Relaxed crystal structures

SiH2Br2 (Aea2), relaxed in r2SCAN+D4:
{"group": "Aea2", "cell": {"a": 6.42, "b": 8.905, "c": 8.69}, "sites": [["Si", "4a", 0, 0, 0], ["Br", "8b", 0.2251, 0.1239, 0.146], ["H", "8b", -0.1148, 0.1115, -0.0915]]}

Si(CN)Br3 (R3m), relaxed in r2SCAN+D4:
{"group": "R3m", "cell": {"a": 9.95, "c": 6.617}, "sites": [["Si", "3a", 0, 0, 0], ["C", "3a", 0, 0, 0.2792], ["N", "3a", 0, 0, 0.4539], ["Br", "9b", -0.1216, 0.1216, -0.0902]]}

SiBr2 (P-1), relaxed in r2SCAN+D4:
{"group": "P-1", "cell": {"a": 7.494, "b": 7.514, "c": 6.996, "alpha": 97.38, "beta": 93.61, "gamma": 93.63}, "sites": [["Si", "2i", 0.199, 0.1208, 0.0254], ["Si", "2i", 0.0997, -0.1761, 0.0734], ["Br", "2i", 0.3023, 0.2897, 0.2962], ["Br", "2i", 0.3838, 0.1301, -0.2083], ["Br", "2i", 0.1365, -0.2204, 0.3789], ["Br", "2i", 0.2103, -0.3879, -0.1257]]}

NH4SiBr3 (R3c), relaxed in r2SCAN+D4:
{"group": "R3c", "cell": {"a": 7.514, "c": 21.52}, "sites": [["Si", "6a", 0, 0, 0], ["Br", "18b", 0.2086, -0.106, 0.0575], ["N", "6a", 0, 0, 0.2613], ["H", "6a", 0, 0, 0.3088], ["H", "18b", 0.1236, 0.1352, 0.2459]]}

NH4SiBr3 (R3c), relaxed in r2SCAN+rVV10:
{"group": "R3c", "cell": {"a": 7.508, "c": 20.966}, "sites": [["Si", "6a", 0, 0, 0], ["Br", "18b", 0.2061, -0.1099, 0.0593], ["N", "6a", 0, 0, 0.2597], ["H", "6a", 0, 0, 0.3086], ["H", "18b", 0.1244, 0.1351, 0.244]]}

Si3(NH3)H3NBr6 (Cm), relaxed in r2SCAN+D4:
{"group": "Cm", "cell": {"a": 8.712, "b": 11.192, "c": 8.352, "beta": 108.88}, "sites": [["N", "2a", 0, 0, 0], ["N", "2a", 0.2871, 0, -0.2937], ["Si", "2a", 0.1435, 0, -0.1399], ["Si", "2a", 0.0803, 0, 0.2121], ["Si", "2a", -0.199, 0, -0.1102], ["Br", "2a", 0.3499, 0, 0.2954], ["Br", "4b", 0.0146, 0.1608, 0.3326], ["Br", "2a", -0.3555, 0, 0.0541], ["Br", "4b", -0.2766, 0.1571, -0.2802], ["H", "2a", 0.004, 0, -0.2978], ["H", "4b", 0.2209, 0.1141, -0.0708], ["H", "2a", 0.4067, 0, -0.2232], ["H", "4b", 0.2671, 0.0728, -0.3705]]}

Si3(NH3)NH4Br7 (P1), relaxed in r2SCAN+D4:
{"group": "P1", "cell": {"a": 8.529, "b": 6.784, "c": 7.986, "alpha": 72.19, "beta": 98.76, "gamma": 95.93}, "sites": [["N", "1a", 0, 0, 0], ["N", "1a", 0.2936, -0.2772, 0.4456], ["Si", "1a", 0.1395, -0.1212, 0.1925], ["Si", "1a", 0.0075, 0.0856, -0.2169], ["Si", "1a", -0.3964, 0.5191, 0.1455], ["Br", "1a", 0.2492, 0.038, -0.2654], ["Br", "1a", -0.0316, 0.4217, -0.3359], ["Br", "1a", -0.1715, -0.0732, -0.373], ["Br", "1a", -0.1596, 0.4303, 0.1356], ["Br", "1a", -0.4881, 0.3247, 0.3896], ["Br", "1a", -0.3899, 0.8459, 0.1449], ["Br", "1a", -0.5569, 0.4772, -0.0845], ["H", "1a", -0.1081, 0.0092, 0.0341], ["H", "1a", 0.0213, -0.1669, 0.3192], ["H", "1a", 0.2601, 0.052, 0.1927], ["H", "1a", 0.1899, -0.2914, 0.1367], ["H", "1a", 0.4108, -0.2662, 0.4326], ["H", "1a", 0.2805, -0.2127, 0.5414], ["H", "1a", 0.26, -0.4301, 0.4905]]}

Si3H3OBr7·H2O (P1), relaxed in r2SCAN+D4:
{"group": "P1", "cell": {"a": 8.106, "b": 6.818, "c": 8.019, "alpha": 72.08, "beta": 98.14, "gamma": 93.34}, "sites": [["O", "1a", 0.018, -0.004, -0.003], ["O", "1a", 0.3215, -0.274, 0.4742], ["Si", "1a", 0.1445, -0.1079, 0.1877], ["Si", "1a", 0.0168, 0.0885, -0.2102], ["Si", "1a", -0.3706, 0.5214, 0.151], ["Br", "1a", 0.2675, 0.0479, -0.2777], ["Br", "1a", -0.0354, 0.4189, -0.3027], ["Br", "1a", -0.1712, -0.0724, -0.3492], ["Br", "1a", -0.1162, 0.4123, 0.1786], ["Br", "1a", -0.4943, 0.3408, 0.3773], ["Br", "1a", -0.3661, 0.8471, 0.1438], ["Br", "1a", -0.5115, 0.4843, -0.0928], ["H", "1a", 0.0275, -0.1601, 0.32], ["H", "1a", 0.2629, 0.0614, 0.2004], ["H", "1a", 0.2206, -0.2839, 0.1588], ["H", "1a", 0.4379, -0.2567, 0.4594], ["H", "1a", 0.3062, -0.2027, 0.5578]]}

Si3H3OBr7·2H2O (P1), relaxed in r2SCAN+D4:
{"group": "P1", "cell": {"a": 7.992, "b": 6.508, "c": 8.974, "alpha": 67.67, "beta": 94.3, "gamma": 88.69}, "sites": [["O", "1a", 0.0168, -0.0035, -0.0025], ["O", "1a", 0.2762, -0.3136, 0.442], ["O", "1a", 0.6165, -0.2788, 0.513], ["Si", "1a", 0.1291, -0.128, 0.1812], ["Si", "1a", 0.0207, 0.1386, -0.189], ["Si", "1a", -0.377, 0.4845, 0.1368], ["Br", "1a", 0.25, 0.0579, -0.2841], ["Br", "1a", 0.0142, 0.5006, -0.2359], ["Br", "1a", -0.2009, 0.0814, -0.3254], ["Br", "1a", -0.1134, 0.3611, 0.2019], ["Br", "1a", -0.5282, 0.2905, 0.3295], ["Br", "1a", -0.3956, 0.8384, 0.1005], ["Br", "1a", -0.4716, 0.4525, -0.0898], ["H", "1a", -0.0069, -0.1844, 0.2899], ["H", "1a", 0.2333, 0.0524, 0.1884], ["H", "1a", 0.2173, -0.3156, 0.1619], ["H", "1a", 0.3961, -0.3041, 0.4677], ["H", "1a", 0.2205, -0.309, 0.5322], ["H", "1a", 0.6753, -0.2283, 0.4166], ["H", "1a", 0.6922, -0.3893, 0.594]]}

Si3H3OBr7·2H2O (P1), no spin, relaxed in r2SCAN+D4:
{"group": "P1", "cell": {"a": 9.945, "b": 7.785, "c": 8.406, "alpha": 99.75, "beta": 75.58, "gamma": 138.37}, "sites": [["O", "1a", 0.0509, 0.0228, 0], ["O", "1a", 0.3159, 0.5982, 0.0396], ["O", "1a", 0.4776, -0.0375, 0.2468], ["Si", "1a", 0.4112, 0.921, 0.4846], ["Si", "1a", 0.085, 0.0223, 0.1757], ["Si", "1a", 0.0089, 0.0172, -0.1748], ["Br", "1a", 0.3522, 0.9056, 0.7903], ["Br", "1a", 0.4194, 0.3344, 0.1801], ["Br", "1a", -0.07, 0.0838, 0.3664], ["Br", "1a", -0.042, -0.3509, 0.2189], ["Br", "1a", 0.3035, 0.3143, -0.3402], ["Br", "1a", -0.1633, 0.1029, -0.1379], ["Br", "1a", -0.1779, -0.3708, -0.2707], ["H", "1a", 0.581, 1.2049, 0.4893], ["H", "1a", 0.2008, 0.7865, 0.4921], ["H", "1a", 0.449, 0.7681, 0.4668], ["H", "1a", 0.4073, 0.8094, 0.1708], ["H", "1a", 0.4264, 0.6227, -0.0186], ["H", "1a", 0.2965, -0.3488, -0.0423], ["H", "1a", 0.4787, 0.0739, 0.2079]]}

Si3H3OBr7·H2O (P1), no spin, relaxed in r2SCAN+D4:
{"group": "P1", "cell": {"a": 9.876, "b": 7.538, "c": 8.33, "alpha": 96.33, "beta": 78.43, "gamma": 138.1}, "sites": [["O", "1a", 0.0509, 0.0228, 0], ["O", "1a", 0.4984, 0.9448, 0.237], ["Si", "1a", 0.393, 0.8588, 0.552], ["Si", "1a", 0.0863, 0.0438, 0.1836], ["Si", "1a", -0.0193, -0.0518, -0.176], ["Br", "1a", 0.3133, 0.7951, 0.8321], ["Br", "1a", 0.4211, 0.3579, 0.18], ["Br", "1a", -0.0505, 0.1494, 0.3377], ["Br", "1a", -0.0571, -0.3376, 0.2706], ["Br", "1a", 0.26, 0.2185, -0.3621], ["Br", "1a", -0.2128, -0.0036, -0.1748], ["Br", "1a", -0.1992, -0.4659, -0.2175], ["H", "1a", 0.5581, 0.15, 0.525], ["H", "1a", 0.1969, 0.718, 0.5072], ["H", "1a", 0.4605, 0.738, 0.5011], ["H", "1a", 0.4972, 0.83, 0.1718], ["H", "1a", 0.4459, -0.0215, 0.1753]]}

Si4(NH3)NH4Br7 (P1), no spin, relaxed in r2SCAN+D4:
{"group": "P1", "cell": {"a": 7.119, "b": 9.388, "c": 7.882, "alpha": 92.53, "beta": 66, "gamma": 74.69}, "sites": [["N", "1a", 0, 0, 0], ["N", "1a", -0.2809, 0.4455, 0.0622], ["Si", "1a", -0.1358, 0.2005, 0.0374], ["Si", "1a", 0.2502, -0.0881, -0.167], ["Si", "1a", 0.3186, -0.0031, -0.4558], ["Si", "1a", 0.2973, -0.3467, -0.2156], ["Br", "1a", 0.5314, -0.0732, -0.1137], ["Br", "1a", 0.5871, -0.1895, -0.6752], ["Br", "1a", 0.6347, -0.4977, -0.377], ["Br", "1a", 0.0378, 0.046, -0.5226], ["Br", "1a", 0.1008, -0.3898, -0.358], ["Br", "1a", 0.4431, 0.191, -0.478], ["Br", "1a", 0.1751, -0.4165, 0.0679], ["H", "1a", -0.0643, -0.0555, 0.1056], ["H", "1a", -0.3491, 0.1974, 0.0541], ["H", "1a", 0.0231, 0.2238, -0.1433], ["H", "1a", -0.1231, 0.2507, 0.2122], ["H", "1a", -0.1727, 0.5001, 0.0543], ["H", "1a", -0.3255, 0.4702, -0.0427], ["H", "1a", -0.4139, 0.4908, 0.1861]]}

SiHBr3 (P63), relaxed in r2SCAN+D4:
{"group": "P6_3", "cell": {"a": 7.146, "c": 6.826}, "sites": [["Si", "2b", "1/3", "2/3", 0.0973], ["H", "2b", "1/3", "2/3", 0.3119], ["Br", "6c", 0.6517, 0.7321, -0.0084]]}

Si3H3OBr7·2H2O (P1), relaxed in r2SCAN:
{"group": "P1", "cell": {"a": 8.287, "b": 6.663, "c": 9.179, "alpha": 67.13, "beta": 95.53, "gamma": 89.09}, "sites": [["O", "1a", 0.0168, -0.0035, -0.0025], ["O", "1a", 0.2689, -0.3323, 0.4416], ["O", "1a", 0.598, -0.2861, 0.5157], ["Si", "1a", 0.126, -0.1336, 0.1784], ["Si", "1a", 0.0166, 0.128, -0.1874], ["Si", "1a", -0.3806, 0.4797, 0.137], ["Br", "1a", 0.2385, 0.0504, -0.2754], ["Br", "1a", 0.0019, 0.4855, -0.2449], ["Br", "1a", -0.197, 0.0568, -0.3175], ["Br", "1a", -0.1257, 0.3568, 0.1971], ["Br", "1a", -0.5223, 0.2885, 0.3278], ["Br", "1a", -0.3958, 0.8257, 0.1037], ["Br", "1a", -0.4798, 0.4535, -0.0858], ["H", "1a", -0.0044, -0.1928, 0.2834], ["H", "1a", 0.2292, 0.0375, 0.1929], ["H", "1a", 0.2116, -0.3151, 0.1589], ["H", "1a", 0.3835, -0.3196, 0.4712], ["H", "1a", 0.2125, -0.3366, 0.5296], ["H", "1a", 0.6489, -0.2389, 0.4187], ["H", "1a", 0.6726, -0.3972, 0.5934]]}
